Relaxed structures from a DFT study of an O vacancy near the interface of Al2O3 on Al0.25Ga0.75N(0001)

They can include metastable forms and reference structures, such as a clean host or a free molecule. Learned potentials proposed many of the starting structures, and made any amorphous part.

A periodic cell (Al142Ga112H8N150O157, charge +1, net moment 1 μB), relaxed in HSE06:
569
Lattice="11.037 11.47 0 -11.92 11.47 0 -0.3357 -0.4538 23.5157" pbc="T T T"
N -8.432 12.356 0.017
N 3.053 12.352 0.026
N -6.349 14.651 0.046
N 2.525 3.996 0.126
N -0.53 4.791 0.131
N -3.641 5.488 0.084
N 0.802 10.088 0.069
N 5.133 14.646 0.051
N 2.086 15.469 0.124
N -0.972 16.264 0.121
N -4.081 16.965 0.075
N 0.361 21.562 0.067
N 0.354 1.682 0.211
N 4.708 6.291 0.211
N -4.561 8.59 0.189
N 6.923 8.592 0.198
N -0.085 13.152 0.205
N -3.2 13.87 0.159
N 8.281 13.866 0.168
N 4.265 17.763 0.211
N 1.736 7.081 0.292
N -1.444 7.846 0.315
N -7.532 9.331 0.253
N 3.958 9.332 0.277
N -2.363 10.921 0.33
N 9.113 10.918 0.34
N -5.387 11.635 0.321
N 6.095 11.632 0.332
N 1.291 18.552 0.284
N -1.879 19.312 0.333
Al -6.75 12.93 0.729
Al 4.732 12.925 0.739
Ga -9.74 13.647 0.731
Ga 1.741 13.648 0.726
Ga -4.576 15.19 0.691
Ga 6.903 15.181 0.703
Ga -1.004 3.003 0.765
Ga 1.222 5.255 0.814
Ga -1.908 6.004 0.813
Ga -4.946 6.765 0.787
Ga -8.914 10.625 0.761
Ga 2.569 10.621 0.768
Ga -0.521 11.34 0.809
Ga -1.446 14.475 0.754
Ga -7.605 15.936 0.772
Ga 3.875 15.934 0.772
Ga 0.777 16.726 0.807
Ga -2.353 17.469 0.812
Ga -5.385 18.233 0.788
Al 3.04 19.047 0.85
Ga -0.964 22.808 0.814
Al 3.487 7.575 0.856
Ga 0.35 8.349 0.852
Ga -2.814 9.092 0.897
Ga 8.667 9.089 0.908
Al -5.816 9.837 0.861
Al 5.672 9.835 0.881
Al -3.639 12.189 0.882
Al 7.841 12.185 0.893
Ga -0.088 19.824 0.855
N -0.969 2.97 2.716
N 4.307 4.492 2.732
N -4.962 6.8 2.74
N 6.515 6.799 2.744
N 3.393 7.561 2.743
N -5.824 9.893 2.748
N -8.933 10.671 2.723
N 2.546 10.668 2.728
N -6.756 12.867 2.675
N 4.725 12.864 2.681
N -9.773 13.64 2.707
N 1.708 13.64 2.702
N -1.41 14.441 2.707
N -4.531 15.198 2.691
N 6.95 15.195 2.697
N 3.868 15.962 2.73
N 2.951 19.033 2.736
N 1.234 5.303 2.766
N -1.873 6.016 2.767
N 0.386 8.307 2.795
N -2.759 9.091 2.815
N 8.719 9.089 2.824
N 5.657 9.891 2.764
N -0.533 11.371 2.752
N 10.943 11.372 2.757
N -3.684 12.154 2.76
N 7.795 12.152 2.771
N 0.792 16.774 2.76
N -2.315 17.484 2.767
N -0.054 19.779 2.797
Ga 2.544 3.976 3.35
Ga -7.617 9.369 3.345
Al -5.424 11.656 3.334
Al 6.056 11.653 3.346
Al -8.483 12.403 3.338
Al 2.996 12.401 3.338
Ga -3.192 13.948 3.35
Ga -6.289 14.666 3.321
Ga 5.189 14.664 3.323
Ga 2.101 15.447 3.342
Ga 0.361 1.697 3.36
Ga -0.535 4.748 3.383
Ga -3.653 5.504 3.358
Ga 4.746 6.283 3.359
Al 1.677 7.045 3.377
Ga -1.415 7.808 3.383
Ga -4.531 8.581 3.402
Ga 6.949 8.577 3.413
Ga 3.863 9.365 3.353
Ga 0.804 10.115 3.397
Ga -2.32 10.892 3.388
Ga 9.159 10.888 3.397
Ga -0.081 13.17 3.351
Ga 8.288 13.944 3.359
Ga -0.977 16.218 3.378
Ga -4.095 16.973 3.359
Ga 4.304 17.755 3.351
Al 1.234 18.516 3.373
Ga -1.856 19.276 3.384
Ga 0.362 21.587 3.398
N 6.074 11.648 5.247
N -5.404 11.653 5.237
N 0.309 1.723 5.32
N -2.702 2.476 5.318
N 2.538 3.978 5.304
N -0.556 4.707 5.345
N -3.673 5.546 5.313
N -6.69 6.317 5.309
N 4.786 6.314 5.319
N 1.66 7.035 5.278
N -1.446 7.84 5.336
N -7.644 9.391 5.296
N 3.834 9.385 5.306
N -10.659 10.129 5.345
N 0.822 10.127 5.346
N -2.309 10.844 5.342
N -8.521 12.371 5.259
N 2.959 12.368 5.256
N -0.133 13.195 5.311
N -3.143 13.95 5.31
N -6.283 14.688 5.283
N 5.197 14.685 5.28
N 2.097 15.449 5.295
N -0.998 16.18 5.339
N -4.115 17.016 5.314
N 1.217 18.508 5.272
N -1.89 19.309 5.335
N -4.494 8.566 5.354
N 6.983 8.562 5.364
N 9.168 10.839 5.35
Ga 2.092 2.196 5.949
Al -0.98 2.958 5.945
Ga -4.07 3.734 5.91
Ga 4.312 4.507 5.897
Ga 1.218 5.255 5.95
Ga -1.879 6.027 5.915
Al -4.955 6.81 5.902
Al 6.523 6.805 5.912
Ga -8.057 7.586 5.906
Ga 3.422 7.582 5.921
Ga 0.347 8.328 5.935
Al -2.748 9.091 5.92
Al 8.73 9.086 5.931
Ga -5.852 9.874 5.904
Ga 5.626 9.867 5.916
Al -8.933 10.635 5.919
Al 2.548 10.633 5.923
Ga 7.838 12.149 5.924
Ga -3.639 12.156 5.914
Ga -6.748 12.903 5.896
Ga 4.729 12.9 5.9
Ga 1.652 13.665 5.938
Al -1.421 14.432 5.938
Ga -4.511 15.206 5.914
Ga 3.872 15.978 5.883
Ga 0.776 16.725 5.943
Ga -2.321 17.498 5.918
Ga -0.1 19.799 5.932
Ga -0.095 -0.081 5.962
Ga -0.533 11.393 5.953
N 4.258 4.498 7.844
N -4.952 6.816 7.792
N 6.525 6.807 7.801
N -2.727 9.109 7.819
N 8.747 9.102 7.829
N -8.917 10.612 7.822
N 2.567 10.611 7.826
N 3.825 15.969 7.826
N -0.064 -0.049 7.923
N 2.054 2.235 7.936
N -0.987 2.905 7.859
N -4.048 3.704 7.864
N 1.243 5.228 7.93
N -1.865 6.016 7.86
N -8.054 7.629 7.86
N 3.421 7.621 7.88
N 0.351 8.317 7.889
N -5.898 9.884 7.853
N 5.577 9.875 7.866
N -0.496 11.428 7.915
N -3.638 12.184 7.876
N 7.834 12.175 7.885
N -6.761 12.922 7.85
N 4.714 12.919 7.853
N 1.618 13.704 7.916
N -1.426 14.383 7.851
N -4.489 15.174 7.869
N 0.806 16.7 7.921
N -2.307 17.486 7.861
N -0.099 19.79 7.882
Al -2.741 2.449 8.449
Ga -3.646 5.527 8.445
Ga -6.732 6.303 8.395
Ga 4.751 6.301 8.418
Ga -4.52 8.631 8.418
Ga 6.956 8.618 8.434
Ga -6.298 14.712 8.438
Ga 5.18 14.709 8.432
Al 0.323 1.69 8.537
Al 2.56 3.981 8.493
Ga -0.576 4.718 8.494
Ga 1.672 7.046 8.518
Ga -1.424 7.801 8.481
Al -7.626 9.383 8.456
Al 3.85 9.377 8.472
Ga -10.675 10.097 8.529
Ga 0.812 10.1 8.523
Ga -2.284 10.901 8.478
Ga 9.187 10.888 8.498
Ga -5.42 11.668 8.491
Ga 6.051 11.661 8.498
Ga -8.523 12.394 8.498
Ga 2.951 12.397 8.506
Al -0.11 13.175 8.524
Al -3.174 13.927 8.451
Al 2.127 15.446 8.47
Ga -1.016 16.195 8.496
Ga -4.082 16.996 8.462
Ga 1.23 18.527 8.496
Ga -1.867 19.267 8.5
N -2.721 2.47 10.332
N -6.725 6.286 10.317
N 4.759 6.28 10.34
N -3.144 13.95 10.337
N 2.625 3.997 10.425
N -3.681 5.549 10.399
N -1.419 7.772 10.434
N -4.534 8.718 10.358
N 6.934 8.694 10.37
N -7.627 9.418 10.355
N 3.844 9.409 10.374
N -2.254 10.905 10.43
N -6.324 14.75 10.379
N 5.159 14.747 10.372
N 2.209 15.46 10.383
N -4.111 17.01 10.411
N -1.862 19.235 10.449
N 0.298 1.685 10.497
N -0.624 4.694 10.467
N 1.677 7.013 10.511
N -10.633 10.049 10.498
N 0.853 10.054 10.495
N 9.203 10.888 10.45
N -5.454 11.682 10.455
N 6.006 11.671 10.463
N -8.544 12.363 10.471
N 2.923 12.369 10.48
N -0.132 13.179 10.475
N -1.047 16.179 10.47
N 1.243 18.504 10.47
Ga -4.08 3.726 10.904
Ga -4.995 6.882 10.904
Ga -4.517 15.193 10.913
Ga 0.789 16.677 10.883
Ga 2.09 2.219 11.029
Al -1.046 2.925 11.024
Al 4.374 4.568 10.996
Ga 1.193 5.193 10.95
Ga 6.499 6.864 10.95
Ga -7.998 7.603 10.954
Ga 3.486 7.593 10.985
Ga -2.719 9.132 10.957
Ga 8.739 9.107 10.996
Al -5.892 9.919 10.98
Al 5.59 9.898 10.981
Ga -3.636 12.172 11.045
Ga -6.787 12.987 11.016
Ga 4.679 12.989 11.021
Al -1.463 14.417 11.033
Al 3.937 16.039 10.975
Ga -1.949 6.021 11.116
Ga 0.337 8.267 11.119
Al -8.928 10.602 11.097
Al 2.556 10.611 11.115
Ga -0.484 11.333 11.125
Ga 7.824 12.159 11.05
Ga 1.647 13.715 11.061
Ga -0.107 19.728 11.137
Ga -11.989 11.282 11.177
Ga -2.385 17.485 11.165
H -3.594 12.193 12.587
H 7.832 12.212 12.591
O 6.592 7.319 12.72
O -4.946 7.388 12.669
O -6.18 9.925 12.72
O 5.346 9.867 12.724
O -4.576 14.846 12.749
O 4.289 16.241 12.742
O 0.72 16.464 12.715
O 0.927 4.969 12.802
O -7.647 7.484 12.764
O 3.847 7.459 12.792
O -2.374 9.002 12.813
O -7.145 13.481 12.844
O 4.314 13.515 12.841
O 6.912 14.895 12.751
O -7.219 16.225 12.766
O -2.862 20.418 12.818
O -1.098 2.926 12.857
O -8.904 10.797 12.892
O 2.62 10.81 12.917
O -1.507 14.45 12.861
O 1.923 2.404 12.979
O -2.501 6.193 12.974
O -0.187 10.846 12.952
O 1.447 13.904 12.99
O -2.913 17.576 13.003
O -0.205 19.348 13.047
O -0.7 22.195 12.988
O 0.21 7.942 13.051
Al -3.405 7.721 13.437
Al -3.771 19.099 13.548
Al 0.522 3.383 13.604
Al -6.214 14.864 13.625
Al 5.263 14.873 13.617
Al -6.218 8.314 13.671
Al 5.318 8.252 13.694
Al -3.15 14.316 13.743
Al 0.073 15.038 13.668
Al -2.743 2.841 13.771
Al 3.943 6.026 13.829
Al 0.741 6.409 13.829
Al -0.8 9.378 13.817
Al 4.195 10.693 13.82
Al -7.337 10.762 13.844
Al 3.536 17.511 13.783
Al 0.395 17.842 13.781
Al -1.354 20.646 13.935
Al -8.541 13.604 13.972
Al 2.906 13.655 13.977
Al -10.337 11.151 14.165
Al 1.19 11.236 14.211
O -3.208 12.74 14.624
O 8.266 12.736 14.621
O -0.804 16.824 14.593
Al -2.319 5.713 14.719
O 2.332 6.154 14.671
O 6.966 8.536 14.747
O -4.511 8.58 14.727
O 1.966 17.633 14.652
O -0.548 5.821 14.845
O -6.347 11.861 14.822
O 5.091 11.859 14.799
O -7.768 14.983 14.85
Al -2.586 17.172 14.792
O -6.375 6.797 14.877
O 5.091 6.752 14.915
O -7.254 9.317 14.862
O 4.244 9.28 14.868
O 3.751 15.007 14.852
O 0.467 0.879 14.988
O -8.778 12.13 14.973
O 2.643 12.21 15.011
O -2.886 15.418 15.049
O -2.321 19.072 14.983
O -2.402 3.975 15.062
O 0.757 9.708 15.114
O -1.948 10.149 15.086
O 9.49 10.188 15.101
O -0.011 12.283 15.083
O -5.218 14.378 15.083
O 6.306 14.355 15.051
O 0.309 21.148 15.13
Al 9.761 11.905 15.208
Al -1.75 11.904 15.292
O 0.652 3.457 15.35
Al 6.611 12.512 15.416
Al -4.853 12.556 15.432
O 0.406 14.825 15.403
O -4.007 5.784 15.54
O -4.397 17.314 15.52
Al -3.435 9.529 15.813
Al 8.021 9.517 15.82
Al -4.97 7.227 15.96
Al 6.504 7.223 16.006
Al -3.998 4.081 16.214
Al -4.408 15.606 16.183
Al -0.563 16.209 16.327
Al -0.26 4.799 16.365
O -4.143 10.998 16.406
O 7.261 10.979 16.374
Al -7.373 12.215 16.363
Al 4.072 12.217 16.35
Al 1.91 17.814 16.423
Al 0.525 1.972 16.534
Al 2.28 6.308 16.462
Al -7.444 9.024 16.555
Al 4.001 9 16.557
Al 0.11 13.406 16.572
Al -7.555 15.327 16.592
Al 3.904 15.323 16.601
O -1.136 1.231 16.748
O -8.96 8.096 16.723
O 2.463 8.077 16.716
Al 0.965 9.134 16.775
O -1.606 12.736 16.811
O -2.174 17.158 16.81
Al 0.554 20.584 16.77
O -3.43 8.119 16.89
O 0.297 17.605 16.874
Al -2.269 18.937 16.908
O -5.734 12.783 17.032
O 5.724 12.787 17.012
O -3.93 19.634 16.974
O -1.853 5.697 17.06
O 0.72 6.037 17.072
O -8.082 13.725 17.133
O 3.384 13.728 17.143
O -6.14 7.942 17.202
O 5.299 7.929 17.215
O -5.979 15.883 17.235
O 3.275 5.104 17.287
Al -1.864 7.427 17.301
O -0.683 8.754 17.338
O 3.951 10.648 17.283
O -7.512 10.654 17.295
O 5.49 15.844 17.252
O 2.833 16.585 17.288
O -1.107 20.241 17.294
O -0.266 3.402 17.557
O -0.649 14.878 17.553
O -3.017 3.563 17.664
O -3.423 15.176 17.667
Al -1.85 2.284 17.935
Al -4.723 11.737 17.93
Al 6.724 11.718 17.902
O -10.426 12.809 17.96
O 1.071 12.802 18.015
Al -2.307 13.859 17.965
O -9.907 9.807 18.355
O 1.566 9.814 18.356
Al -2.454 4.994 18.639
O 8.067 12.495 18.628
Al -2.838 16.717 18.56
O -3.433 12.589 18.663
Al -8.648 13.713 18.812
Al 2.813 13.698 18.817
Al -6.402 7.583 18.933
Al 5.072 7.579 18.942
O -2.187 18.582 18.855
Al -1.631 20.668 18.971
O -1.727 7.302 19.088
Al -1.18 9.22 19.096
O -5.575 10.705 19.084
O 5.908 10.688 19.075
Al -10.398 11.396 19.079
Al 1.089 11.385 19.118
Al -6.03 16.018 19.059
Al 5.417 15.994 19.076
O 2.091 3.587 19.207
O -7.731 8.728 19.243
O 3.751 8.737 19.243
O -2.805 10.042 19.207
O 8.697 9.989 19.249
Al -7.397 10.571 19.209
Al 4.091 10.569 19.208
O -0.627 10.934 19.228
O 1.662 15.066 19.214
O -1.069 22.386 19.173
Al 0.263 3.355 19.338
Al 2.927 5.213 19.255
O 4.647 5.919 19.305
Al -0.165 14.838 19.341
Al 2.48 16.693 19.251
O 4.21 17.389 19.295
O 1.71 6.572 19.419
O -8.536 11.998 19.449
O 1.245 18.036 19.355
O -0.934 2.04 19.485
O -0.865 4.848 19.538
O 2.965 11.991 19.47
O -1.366 13.541 19.492
O -7.142 14.67 19.529
O 4.327 14.652 19.546
O -1.275 16.314 19.493
Al 1.504 19.84 19.523
O -3.969 5.053 19.598
Al 1.976 8.378 19.553
Al 9.405 11.823 19.592
Al -2.078 11.873 19.575
O -4.39 16.589 19.577
Al -4.372 9.617 19.744
Al 7.11 9.594 19.736
Al -0.624 18.041 19.694
Al -0.148 6.585 19.751
O -4.975 8.016 19.796
O 6.492 8.006 19.811
O 0.196 8.467 20.018
O -0.321 19.895 19.956
O -10.342 11.126 21.012
O 1.165 11.121 21.031
O 0.54 3.521 21.219
O 3.051 5.018 21.181
O -7.505 10.531 21.177
O 4.006 10.534 21.194
O -5.216 13.475 21.229
O 6.273 13.487 21.23
O 0.103 15.002 21.221
O 2.598 16.51 21.175
O -9.429 8.592 21.34
O -2.644 11.998 21.298
O 8.838 11.986 21.306
O 2.098 8.594 21.377
O -8.522 13.665 21.425
O 2.958 13.668 21.44
Al -6.704 14.327 21.427
Al 4.773 14.318 21.44
O -6.131 16.149 21.423
O 5.333 16.147 21.433
O -2.546 3.761 21.49
O -0.64 6.283 21.495
O -4.25 9.666 21.508
O 7.226 9.668 21.506
O -2.991 15.236 21.482
Al -4.334 16.512 21.519
O -1.109 17.754 21.457
Al -3.907 5.023 21.566
O -3.476 6.818 21.609
O -6.659 7.557 21.592
O 4.829 7.555 21.609
O -1.471 9.195 21.593
Al 0.513 9.513 21.643
Al -8.749 11.842 21.55
Al 2.754 11.84 21.56
O -3.902 18.309 21.612
O -1.896 20.662 21.636
Al 0.032 20.991 21.629
Al -0.885 4.461 21.736
Al -1.333 15.933 21.721
Al 2.234 3.545 21.759
Al -4.858 7.981 21.76
Al 6.625 7.983 21.767
Al -3.6 13.51 21.779
Al 7.885 13.5 21.792
Al 1.794 15.024 21.756
Al 4.464 5.81 21.859
Al -7.811 8.925 21.903
Al 3.704 8.933 21.931
Al 4.014 17.285 21.863
Al -1.861 7.453 21.997
Al -2.736 10.393 22.029
Al 8.74 10.38 22.038
Al -2.292 18.925 22.023
H 0.011 1.207 22.707
H -0.427 12.677 22.701
H 1.373 6.649 22.789
H -5.694 11.164 22.813
H 5.787 11.153 22.824
H 0.923 18.122 22.781
